Relaxed structures: amorphous La72Hf11Ta10Y7 oxide

A learned potential made each cell by melting and quenching, and DFT then relaxed it at 0 K.

A cell of the glass, with its volume free (Hf4La27O63Ta4Y3), relaxed in r2SCAN+rVV10:
101
Lattice="11.5913 0 0 0 11.5913 0 0 0 11.5913" pbc="T T T"
O 0.721 10.12 0.189
O 10.74 7.181 0.281
O 1.898 5.713 0.494
O 9.138 9.883 0.522
O 6.133 4.458 0.782
Ta 8.996 7.882 0.784
O 5.286 11.171 0.893
O 10.423 3.703 0.952
O 3.112 8.916 0.957
Y 4.239 5.7 1.104
O 8.577 5.956 1.279
La 8.063 3.248 1.358
O 1.722 0.655 1.557
La 2.652 2.683 1.583
O 7.276 8.317 1.701
La 11.085 1.373 1.849
O 5.063 2.144 1.855
Y 5.092 8.739 1.889
La 11.192 5.582 2.121
O 7.643 0.858 2.616
Ta 5.601 0.451 2.684
O 9.64 8.015 2.782
La 1.64 9.97 2.841
O 0.778 3.199 2.851
O 5.173 6.621 2.874
O 3.114 4.762 2.952
La 8.653 10.144 3.08
O 6.264 10.24 3.228
O 10.935 11.072 3.197
O 0.992 7.584 3.261
La 7.56 6.467 3.358
O 3.966 11.449 3.483
O 7.507 3.55 3.619
O 3.708 8.823 3.711
La 5.209 3.781 3.935
O 3.296 2.407 3.976
O 9.655 5.62 4.096
O 9.917 2.103 4.232
La 2.978 6.808 4.356
O 5.856 1.415 4.494
Hf 1.815 3.636 4.564
Hf 7.926 1.671 4.651
O 0.584 5.15 4.987
La 10.955 7.508 4.996
O 1.534 10.899 5.087
O 7.236 8.198 5.211
O 8.559 11.396 5.204
La 5.193 9.719 5.279
La 11.061 0.247 5.447
Y 3.159 0.767 5.367
La 9.921 4.079 5.706
O 6.299 5.223 5.692
O 3.21 4.666 5.801
O 1.292 2.194 5.921
O 10.586 9.537 6.135
O 1.545 7.543 6.24
O 8.161 2.563 6.477
Hf 6.528 6.908 6.705
O 4.786 7.871 6.652
O 10.598 5.939 7.035
O 3.56 10.699 7.02
La 8.453 9.835 7.115
O 6.223 10.8 7.125
O 4.256 1.657 7.175
La 1.33 5.594 7.345
La 1.365 9.557 7.448
La 4.902 3.978 7.519
O 8.095 7.577 7.788
Ta 4.851 0.022 8.239
O 0.353 11.517 8.15
La 1.535 1.858 8.421
O 5.72 6.092 8.436
O 10.875 2.779 8.523
O 2.718 3.974 8.628
La 8.286 2.145 8.863
O 6.258 0.952 9.146
La 9.946 6.749 9.144
O 8.691 11.14 9.09
La 4.388 7.992 9.198
O 11.313 8.567 9.177
O 6.318 3.592 9.325
O 2.541 6.455 9.456
O 3.525 0.888 9.64
O 2.479 9.326 9.561
O 5.119 10.215 9.673
O 0.242 5.183 9.818
O 8.992 4.285 10.096
La 10.771 10.788 10.213
Ta 2.128 4.758 10.388
Hf 10.801 3.406 10.488
La 6.917 5.649 10.498
O 8.243 7.689 10.626
O 1.281 3.003 10.81
La 5.299 2.286 10.914
La 7.175 10.867 10.881
O 10.49 1.44 11.041
La 1.266 7.948 11.134
O 7.489 1.62 11.342
O 3.717 4.044 11.258
O 5.11 7.151 11.334
La 2.991 10.871 11.284

A cell of the glass, with its volume free (Hf4La28O63Ta4Y2), relaxed in r2SCAN+rVV10:
101
Lattice="11.6478 0 0 0 11.6478 0 0 0 11.6478" pbc="T T T"
La 4.497 3.709 0.017
O 6.087 8.306 0.082
La 9.736 6.923 0.154
Hf 7.909 3.748 0.265
O 1.499 0.082 0.783
La 1.463 5.23 1.009
O 4.012 5.845 1.189
La 5.621 10.569 1.228
O 8.181 5.567 1.322
O 1.737 2.793 1.44
O 6.331 3.374 1.493
O 9.311 2.988 1.632
O 7.844 11.565 1.636
O 10.122 8.703 1.872
Y 11.294 2.085 1.951
La 6.515 7.022 2.183
O 11.248 6.141 2.268
O 1.384 8.804 2.326
O 4.46 0.699 2.433
O 10.854 0.169 2.827
O 6.835 9.176 2.841
La 2.537 10.95 2.89
O 4.128 9.27 2.953
La 7.092 1.735 3.135
Hf 11.469 7.926 3.168
La 9.457 4.779 3.306
La 3.398 2.741 3.414
La 3.167 7.093 3.442
La 8.817 10.1 3.443
O 2.27 4.792 3.568
O 1.66 1.323 4.033
O 7.997 6.351 4.128
O 5.234 6.582 4.052
O 11.016 2.641 4.167
O 5.402 2.877 4.482
Ta 11.254 0.766 4.636
O 8.136 3.324 4.6
O 1.141 7.197 4.73
O 10.508 8.681 4.743
O 6.751 0.043 4.8
La 5.538 9.559 4.936
O 0.864 10.82 4.929
O 9.53 0.396 5.21
La 6.358 4.914 5.211
O 3.805 11.316 5.259
O 10.408 5.267 5.419
La 0.931 4.832 5.549
O 7.799 9.199 5.528
Hf 2.214 0.576 5.965
O 3.726 8.008 6.024
La 9.093 7.256 6.13
La 5.436 1.337 6.324
O 3.034 2.38 6.262
La 0.931 8.946 6.37
O 0.266 1.277 6.465
La 9.393 3.161 6.563
La 8.255 11.055 6.939
O 7.974 5.117 7.067
O 5.001 5.291 7.126
O 2.398 5.625 7.276
O 7.501 1.908 7.399
Ta 3.903 6.902 7.509
O 10.697 10.351 7.525
O 1.89 11.012 7.58
O 11.097 7.767 7.775
O 5.86 10.91 7.758
O 0.011 4.306 8.023
O 8.583 8.62 8.131
Hf 0.052 0.311 8.366
La 3.027 3.484 8.431
O 10.263 1.622 8.458
O 4.714 1.867 8.603
O 5.419 7.504 8.645
O 2.677 7.802 8.689
La 6.665 5.332 8.931
Ta 10.209 9.112 9.069
La 0.838 6.297 9.193
O 8.36 11.261 9.344
La 3.832 11.372 9.384
O 1.595 1.196 9.457
Y 6.865 1.408 9.474
La 6.834 9.365 9.627
O 4.208 5.179 9.799
La 10.578 3.435 9.933
O 11.233 10.661 9.988
O 11.281 8.029 10.263
O 6.394 3.514 10.432
O 8.639 5.013 10.392
O 1.934 3.619 10.644
O 5.901 11.337 10.63
O 9.008 9.037 10.659
O 8.528 2.081 10.839
La 4.048 7.394 10.904
O 3.345 9.751 11.049
O 11.339 5.324 11.128
O 3.632 1.476 11.229
Ta 1.772 1.705 11.367
O 11.335 1.758 11.439
O 1.832 7.137 11.431
La 9.363 11.646 11.409
La 1.132 9.406 11.611

A cell of the glass, with its volume free (Hf4La27O63Ta4Y3), relaxed in r2SCAN+rVV10:
101
Lattice="11.5942 0 0 0 11.5942 0 0 0 11.5942" pbc="T T T"
O 7.251 3.123 0.028
O 1.034 1.799 0.064
O 2.936 7.616 0.141
La 11.299 10.829 0.099
O 5.602 0.522 0.384
O 2.317 4.481 0.517
Ta 10.318 7.515 1.047
O 8.938 9.025 1.008
O 11.454 5.937 1.108
La 3.434 9.755 1.051
La 5.305 4.284 1.446
O 5.802 9.26 1.441
O 10.623 3.252 1.497
La 7.161 7.29 1.545
La 8.643 1.902 1.632
O 3.498 2.141 1.622
O 0.139 8.529 1.833
O 10.434 0.352 2.107
La 1.975 6.628 2.071
Hf 5.227 0.986 2.248
O 1.502 10.926 2.23
O 7.237 5.152 2.394
La 0.758 1.579 2.493
O 7.119 0.182 2.668
O 9.464 7.176 2.794
O 6.019 2.661 2.862
O 3.21 8.472 3.129
O 3.949 5.406 3.187
La 10.412 4.76 3.329
La 10.344 9.967 3.31
O 4.347 11.302 3.51
O 8.817 2.877 3.892
La 6.302 9.988 3.925
O 0.938 5.747 3.959
O 6.562 7.568 3.982
La 2.093 10.285 4.314
O 0.263 3.102 4.368
O 2.218 1.374 4.49
La 6.929 4.154 4.45
La 2.581 3.925 4.582
O 8.537 9.716 4.623
O 10.964 0.235 4.931
La 4.419 7.02 4.855
O 0.072 9.004 5.052
Y 8.412 7.582 5.164
La 8.584 1.039 5.45
O 4.782 3.228 5.507
O 9.652 5.775 5.485
O 6.392 11.562 5.815
Hf 0.492 1.701 5.856
O 2.809 8.467 5.917
La 4.209 1.007 6.038
La 0.536 6.857 6.031
O 2.53 5.533 6.329
O 6.098 5.635 6.332
O 7.51 3.055 6.538
O 5.359 8.667 6.628
O 1.486 0.105 6.706
O 1.999 2.852 6.842
O 10.41 2.105 6.979
La 11.117 10.257 7.058
O 8.016 8.262 7.174
Hf 5.615 3.742 7.37
La 9.487 4.327 7.39
O 8.934 11.199 7.396
O 0.197 4.871 7.517
Ta 3.633 9.1 7.534
Y 6.894 10.396 7.712
O 4.279 10.842 7.847
O 4.895 2.008 7.995
Ta 2.033 4.445 7.991
O 11.135 8.047 7.956
La 6.265 7.022 8.202
O 1.87 9.571 8.158
O 4.025 4.767 8.296
O 8.318 5.924 8.839
O 3.956 7.837 8.889
La 2.034 0.283 9.066
O 6.669 3.908 9.096
La 9.304 1.169 9.192
La 9.244 7.959 9.305
O 11.268 11.423 9.314
O 7.077 0.295 9.385
O 1.726 5.83 9.416
O 1.903 3.199 9.59
O 7.093 8.982 9.613
O 9.578 3.649 9.876
La 1.359 8.138 9.865
Y 5.723 1.898 10.091
O 3.597 1.155 10.504
Hf 7.863 4.739 10.547
La 3.852 5.792 10.452
O 10.907 8.423 10.927
O 1.892 10.256 10.888
O 4.474 3.557 10.963
La 11.542 4.141 11.141
O 9.16 0.33 11.32
O 6.221 5.911 11.256
Ta 2.799 2.603 11.433
O 9.039 6.326 11.502
La 7.235 10.495 11.478

A cell of the glass, with its volume free (Hf5La28O64Ta3Y3), relaxed in r2SCAN+rVV10:
103
Lattice="11.6699 0 0 0 11.6699 0 0 0 11.6699" pbc="T T T"
Y 0.881 4.505 0.308
O 2.433 10.369 0.259
O 11.181 11.157 0.281
La 4.513 4.878 0.435
La 10.092 7.477 0.537
O 4.079 1.367 0.734
O 9.736 1.921 0.69
O 4.887 7.108 1.025
La 6.449 8.902 1.064
Ta 4.041 11.17 1.069
O 0.753 2.419 1.2
O 7.004 4.282 1.267
O 2.352 5.679 1.459
O 10.535 5.072 1.62
La 6.1 2.153 1.912
O 8.76 9.873 1.851
O 6.005 11.439 1.88
O 8.139 7.304 2.001
O 4.415 9.527 2.128
O 1.696 8.271 2.249
La 0.89 10.399 2.379
O 4.38 3.764 2.639
O 2.926 11.625 2.671
La 10.429 2.99 2.775
La 2.5 2.312 2.861
O 10.666 8.132 3.007
La 7.627 5.369 3.121
La 0.591 6.199 3.116
La 3.8 7.469 3.17
La 8.89 0.04 3.294
O 8.057 2.204 3.312
Ta 8.788 8.557 3.476
O 11.077 0.692 3.611
O 0.648 3.805 3.732
O 6.934 9.129 3.801
O 5.756 6.187 4.244
La 5.351 10.942 4.211
O 2.582 5.751 4.5
O 5.295 1.864 4.559
O 9.496 9.902 4.708
O 8.965 4.288 4.816
O 8.617 7.148 4.794
O 1.297 10.153 4.902
La 4.367 4.532 5.008
O 4.246 8.889 5.012
O 2.191 1.855 5.149
O 11.275 6.166 5.271
O 7.515 0.075 5.381
La 7.561 2.458 5.673
La 11.296 8.542 5.781
La 0.343 0.563 5.887
La 1.046 4.297 6.042
La 6.255 7.779 5.981
Hf 9.456 5.692 6.21
O 4.225 11.255 6.234
Hf 2.835 9.771 6.27
Y 4.055 1.707 6.434
O 1.781 8.073 6.735
O 9.494 1.361 6.834
O 3.161 3.716 6.962
O 4.278 6.521 6.995
Hf 8.525 11.081 7.013
O 5.885 3.07 7.14
O 7.634 5.95 7.1
O 7.475 9.367 7.243
O 10.379 10.336 7.344
O 10.175 7.278 7.428
O 0.428 2.342 7.47
O 10.446 4.465 7.502
O 1.636 10.937 7.559
O 1.695 5.714 8.142
O 3.924 9.143 8.063
Ta 2.922 7.256 8.225
Hf 10.252 2.526 8.416
La 5.714 5.311 8.446
O 3.985 1.321 8.72
O 7.459 11.584 8.687
O 6.218 7.587 8.853
O 8.413 3.05 9.026
La 8.469 7.728 8.992
La 2.195 2.941 9.063
Y 6.004 9.703 9.063
La 11.42 6.26 9.163
La 6.226 1.923 9.372
La 11.587 10.312 9.354
O 1.683 8.366 9.455
La 3.018 11.081 9.533
O 10.27 0.812 9.675
O 3.749 6.582 9.815
O 1.357 0.872 10.115
O 11.343 3.356 10.196
O 10.379 8.616 10.159
O 5.939 4.062 10.32
O 9.202 6.053 10.532
O 7.546 9.367 10.664
O 2.668 4.014 10.931
O 4.918 10.471 10.988
La 8.532 3.852 11.222
La 8.625 11.482 11.202
Hf 11.495 1.391 11.378
O 7.202 1.549 11.431
O 0.436 6.595 11.369
La 2.521 7.79 11.641

A cell of the glass, with its volume free (Hf4La28O63Ta4Y2), relaxed in r2SCAN+rVV10:
101
Lattice="11.786 0 0 0 11.786 0 0 0 11.786" pbc="T T T"
O 7.864 5.574 0.11
O 5.117 8.465 0.137
O 8.868 11.623 0.077
Ta 9.389 1.62 0.159
O 0.609 10.856 0.16
La 6.52 10.395 0.307
La 10.344 9.595 0.415
O 5.164 2.907 0.737
La 3.395 4.547 0.728
Y 9.816 6.293 0.679
O 1.677 2.958 0.836
La 2.413 8.072 0.821
O 8.038 2.73 0.858
O 11.699 7.798 1.04
O 10.921 1.794 1.16
O 8.053 8.486 1.367
La 6.215 6.824 1.464
La 1.355 0.743 1.711
O 4.012 6.457 1.821
La 0.042 4.099 2.225
O 6.313 10.861 2.524
O 10.169 5.631 2.739
O 1.438 5.874 2.681
La 6.225 2.703 2.767
O 2.688 9.139 2.817
O 10.473 9.703 2.842
O 6.789 4.793 2.869
O 3.413 0.965 3.022
La 11.477 7.588 3.505
O 1.135 2.574 3.62
La 4.34 10.57 3.645
O 0.309 0.122 3.694
La 7.796 9.152 3.686
La 3.212 7.022 3.875
O 5.545 8.267 3.963
O 4.266 3.632 4.109
O 9.396 2.803 4.229
O 8.815 11.199 4.159
Ta 10.727 10.901 4.388
Hf 2.849 2.238 4.503
La 8.654 5.029 4.527
O 9.271 7.434 4.579
O 1.335 7.424 5.216
O 6.568 3.037 5.307
La 8.07 1.142 5.442
O 11.353 9.518 5.475
La 11.336 2.55 5.566
O 5.662 0.039 5.657
Ta 5.246 4.453 5.692
O 6.58 5.748 5.806
O 3.893 5.854 5.812
O 10.415 0.366 5.946
O 3.65 9.835 5.877
O 3.011 0.833 5.997
O 1.988 3.376 6.046
O 10.869 4.821 6.101
La 5.371 7.879 6.435
O 7.508 8.955 6.459
La 1.298 5.676 6.7
La 9.802 8.005 6.83
La 1.555 9.202 7.041
Ta 4.348 11.391 6.954
O 9.004 2.613 7.189
O 4.826 3.835 7.417
O 7.787 0.293 7.813
O 0.105 7.521 7.831
O 5.427 10.023 7.819
O 0.093 2.137 7.999
La 2.454 2.151 7.966
O 2.95 7.475 8.01
O 8.993 6.312 8.133
Hf 7.502 10.148 8.098
La 6.716 2.432 8.187
O 9.439 9.862 8.237
La 10.266 0.384 8.333
O 4.629 1.029 8.317
La 9.931 4.274 8.369
O 2.904 10.785 8.39
O 5.651 7.138 8.688
O 0.698 4.89 8.889
O 0.213 10.719 8.858
La 3.942 5.564 9.183
O 7.592 4.249 9.485
La 4.4 9.052 9.729
La 7.652 6.935 9.829
O 7.064 9.414 9.915
O 3.236 3.394 9.968
La 0.405 6.975 10.033
Hf 1.62 10.908 10.142
O 9.98 2.123 10.247
O 2.03 1.069 10.379
O 6.417 2.024 10.382
O 2.074 8.942 10.449
La 0.659 3.158 10.526
Y 4.313 1.48 10.735
O 9.924 7.663 10.753
O 2.465 6.128 11.049
O 5.35 5.277 11.143
O 4.392 11.149 11.157
Hf 6.792 3.866 11.297
O 11.181 4.826 11.646

A cell of the glass, with its volume free (Hf4La27O63Ta4Y3), relaxed in r2SCAN+rVV10:
101
Lattice="11.7702 0 0 0 11.7702 0 0 0 11.7702" pbc="T T T"
O 8.18 5.374 0.084
O 6.54 10.892 0.203
O 4.356 1.342 0.397
La 0.568 3.677 0.374
O 8.699 1 0.521
La 6.62 8.53 0.51
La 11.045 9.043 0.605
O 0.747 11.402 0.67
La 6.493 1.577 1.206
O 1.804 8.386 1.168
O 10.232 3.594 1.32
O 4.847 7.157 1.356
O 3.746 10.624 1.439
Y 2.566 0.936 1.639
O 10.767 6.859 1.619
La 10.676 1.024 1.822
O 5.888 3.672 2.031
Hf 4.633 5.247 1.968
O 0.997 2.339 2.292
La 9.075 5.3 2.324
O 10.326 10.363 2.287
Ta 2.597 9.538 2.446
O 2.712 4.921 2.485
La 0.921 6.517 2.731
O 7.342 8.564 2.734
O 1.899 11.14 3.239
La 8.265 10.557 3.369
O 3.728 1.757 3.515
O 7.085 1.031 3.556
O 5.599 5.679 3.728
O 1.288 8.631 3.769
O 3.864 8.908 3.767
O 10.234 0.561 4.122
O 8.487 3.948 4.19
La 2.176 3.295 4.356
La 5.846 3.38 4.431
La 4.459 11.496 4.408
O 11.143 5.75 4.471
La 6.1 7.723 4.538
La 11.741 10.522 4.708
O 6.328 10.222 4.895
Y 8.749 1.898 4.976
O 9.604 9.279 5.104
O 2.005 6.411 5.267
O 3.956 4.059 5.513
Hf 2.699 8.415 5.481
O 7.996 6.877 5.783
O 2.896 10.371 5.989
Hf 0.152 6.608 6.059
O 8.313 0.193 6.426
O 5.212 0.48 6.444
O 7.172 3.036 6.362
O 4.273 7.639 6.438
O 0.789 8.5 6.376
O 1.743 2.456 6.537
La 8.708 4.78 6.56
Ta 8.986 8.421 6.625
O 10.104 2.511 6.728
Hf 6.711 10.951 6.78
O 0.148 11.138 6.893
O 7.152 8.933 6.994
O 10.188 7.04 7.246
La 3.438 5.284 7.424
La 2.466 0.455 7.528
O 0.65 5.516 7.61
Y 10.133 0.393 7.716
La 0.141 3.256 7.986
O 9.592 9.681 7.975
La 6.366 2.011 8.309
O 4.959 3.831 8.546
La 5.433 8.355 8.569
La 0.326 9.322 8.595
O 0.403 1.182 8.807
O 6.369 10.934 8.806
O 8.236 4.706 8.866
O 4.107 1.112 9.093
O 1.945 7.381 9.106
O 8.751 1.227 9.219
O 4.525 6.419 9.203
O 1.96 4.384 9.5
Ta 0.746 6.01 9.735
O 1.918 10.944 9.69
O 7.012 7.434 9.94
O 10.991 4.75 9.993
O 11.323 7.585 10.078
La 6.252 5.117 10.201
La 9.182 6.696 10.2
O 10.94 10.846 10.24
La 3.747 2.966 10.47
La 8.384 11.053 10.516
Ta 0.6 0.377 10.635
O 6.599 2.702 10.69
O 4.668 8.937 10.696
La 4.45 11.21 10.745
La 9.039 3.03 10.801
O 11.12 1.805 11.194
La 3.353 7.13 11.244
O 1.899 1.758 11.325
O 8.915 8.878 11.5
O 1.255 5.933 11.564
O 4.309 4.933 11.72
